Relaxed structures: Fm-3m HgF2(111) on P63/mmc MoSe2(0001)

3 cells of HgF2(111) on 4 of MoSe2(0001), with [11-2] along [11-20]; the film is strained by −2.4% and −2.4% in the plane and +4.1% along its normal. The learned potential PET-MAD placed the film on the substrate, for up to three pairs of terminations. DFT then relaxed up to 6 Å on each side of the interface, with the rest of the substrate held and the rest of the film rigid, and the same atoms of each slab alone.

The interface (42 F, 21 Hg, 16 Mo and 32 Se atoms), relaxed in r2SCAN+rVV10:
111
Lattice="6.6199 0 0 -3.31 5.733 0 0 0 60.48" pbc="T T F"
Se 1.66 0.955 6.522
Se 4.97 0.955 6.522
Se 0.005 3.822 6.522
Se 3.315 3.822 6.522
Mo 0.003 1.91 8.177
Mo 3.313 1.91 8.177
Mo -1.652 4.777 8.177
Mo 1.658 4.777 8.177
Se 1.657 0.954 9.826
Se 4.967 0.954 9.826
Se 0.002 3.821 9.826
Se 3.312 3.821 9.826
Se 0 1.911 13.111
Se 3.31 1.911 13.111
Se -1.655 4.777 13.111
Se 1.655 4.777 13.111
Mo 1.655 0.956 14.77
Mo 4.965 0.956 14.77
Mo 0 3.822 14.77
Mo 3.31 3.822 14.77
Se 0 1.911 16.43
Se 3.31 1.911 16.43
Se -1.655 4.777 16.43
Se 1.655 4.777 16.43
Se 1.655 0.956 19.674
Se 4.965 0.956 19.674
Se 0 3.822 19.674
Se 3.31 3.822 19.674
Mo 0 1.911 21.333
Mo 3.31 1.911 21.333
Mo -1.655 4.777 21.333
Mo 1.655 4.777 21.333
Se 1.655 0.956 22.992
Se 4.965 0.956 22.992
Se 0 3.822 22.992
Se 3.31 3.822 22.992
Se 0.027 1.934 26.277
Se 3.343 1.93 26.275
Se -1.635 4.803 26.277
Se 1.676 4.791 26.278
Mo 1.683 0.984 27.933
Mo 5 0.969 27.933
Mo 0.016 3.843 27.936
Mo 3.333 3.842 27.934
Se 0.028 1.937 29.594
Se 3.358 1.926 29.576
Se -1.642 4.814 29.584
Se 1.669 4.784 29.59
F 5.864 0.262 32.187
F -0.754 4.004 32.236
F 2.47 2.139 32.281
Hg 1.413 0.224 33.076
Hg 4.749 2.139 33.073
Hg 1.425 4.05 33.078
F 3.629 0.236 33.846
F 3.641 4.045 33.867
F 0.315 2.13 33.963
F 1.461 0.214 35.522
F 4.72 2.142 35.517
F 1.446 4.058 35.525
Hg 3.654 0.227 36.387
Hg 0.33 2.134 36.377
Hg 3.647 4.053 36.381
F 5.863 0.229 37.207
F 2.528 2.144 37.197
F -0.756 4.039 37.2
F 3.646 0.234 38.847
F 0.336 2.145 38.847
F 3.646 4.056 38.847
Hg 5.852 0.233 39.689
Hg 2.542 2.144 39.689
Hg -0.768 4.055 39.689
F 1.439 0.232 40.532
F 4.748 2.143 40.532
F 1.439 4.054 40.532
F 5.853 0.234 42.177
F 2.543 2.145 42.177
F -0.767 4.056 42.177
Hg 1.439 0.233 43.019
Hg 4.749 2.144 43.019
Hg 1.439 4.055 43.019
F 3.645 0.232 43.862
F 0.335 2.143 43.862
F 3.645 4.054 43.862
F 1.44 0.234 45.507
F 4.75 2.145 45.507
F 1.44 4.056 45.507
Hg 3.645 0.233 46.349
Hg 0.336 2.144 46.349
Hg 3.646 4.055 46.349
F 5.852 0.232 47.192
F 2.542 2.143 47.192
F -0.768 4.054 47.192
F 3.646 0.234 48.837
F 0.336 2.145 48.837
F 3.646 4.056 48.837
Hg 5.851 0.233 49.682
Hg 2.541 2.144 49.682
Hg -0.769 4.055 49.682
F 1.438 0.235 50.507
F 4.748 2.146 50.507
F 1.438 4.057 50.507
F 5.852 0.235 52.168
F 2.542 2.146 52.168
F -0.768 4.057 52.168
Hg 1.437 0.232 53.022
Hg 4.747 2.143 53.022
Hg 1.437 4.054 53.022
F 3.644 0.234 53.848
F 0.334 2.145 53.848
F 3.644 4.056 53.848

The strained slab of Fm-3m HgF2(111) alone (42 F and 21 Hg atoms), relaxed in r2SCAN+rVV10:
63
Lattice="6.6199 0 0 -3.31 5.733 0 0 0 35.84" pbc="T T F"
F 5.843 0.239 7.129
F 2.535 2.16 7.119
F -0.774 4.064 7.124
Hg 4.742 2.156 7.948
Hg 1.433 0.24 7.95
Hg 1.428 4.066 7.959
F 3.637 0.251 8.788
F 0.323 2.153 8.792
F 3.643 4.062 8.79
F 1.435 0.239 10.424
F 4.745 2.161 10.424
F 1.438 4.062 10.432
Hg 3.639 0.246 11.274
Hg 0.333 2.151 11.274
Hg 3.641 4.061 11.27
F 5.844 0.248 12.111
F 2.541 2.15 12.108
F -0.775 4.061 12.116
F 3.652 0.239 13.74
F 0.342 2.15 13.74
F 3.652 4.061 13.74
Hg 5.858 0.238 14.582
Hg 2.548 2.15 14.582
Hg -0.762 4.061 14.582
F 1.444 0.238 15.425
F 4.754 2.149 15.425
F 1.444 4.06 15.425
F 5.859 0.239 17.07
F 2.549 2.15 17.07
F -0.761 4.061 17.07
Hg 1.445 0.238 17.913
Hg 4.755 2.15 17.913
Hg 1.445 4.061 17.913
F 3.651 0.238 18.755
F 0.341 2.149 18.755
F 3.651 4.06 18.755
F 1.445 0.239 20.401
F 4.755 2.15 20.401
F 1.445 4.061 20.401
Hg 3.651 0.238 21.243
Hg 0.341 2.15 21.243
Hg 3.651 4.061 21.243
F 5.858 0.238 22.086
F 2.548 2.149 22.086
F -0.762 4.06 22.086
F 3.652 0.239 23.731
F 0.342 2.15 23.731
F 3.652 4.061 23.731
Hg 5.857 0.239 24.576
Hg 2.547 2.15 24.576
Hg -0.763 4.061 24.576
F 1.444 0.24 25.4
F 4.754 2.151 25.4
F 1.444 4.062 25.4
F 5.858 0.24 27.062
F 2.548 2.151 27.062
F -0.762 4.062 27.062
Hg 1.442 0.238 27.915
Hg 4.752 2.149 27.915
Hg 1.442 4.06 27.915
F 3.65 0.239 28.742
F 0.34 2.151 28.742
F 3.65 4.061 28.742
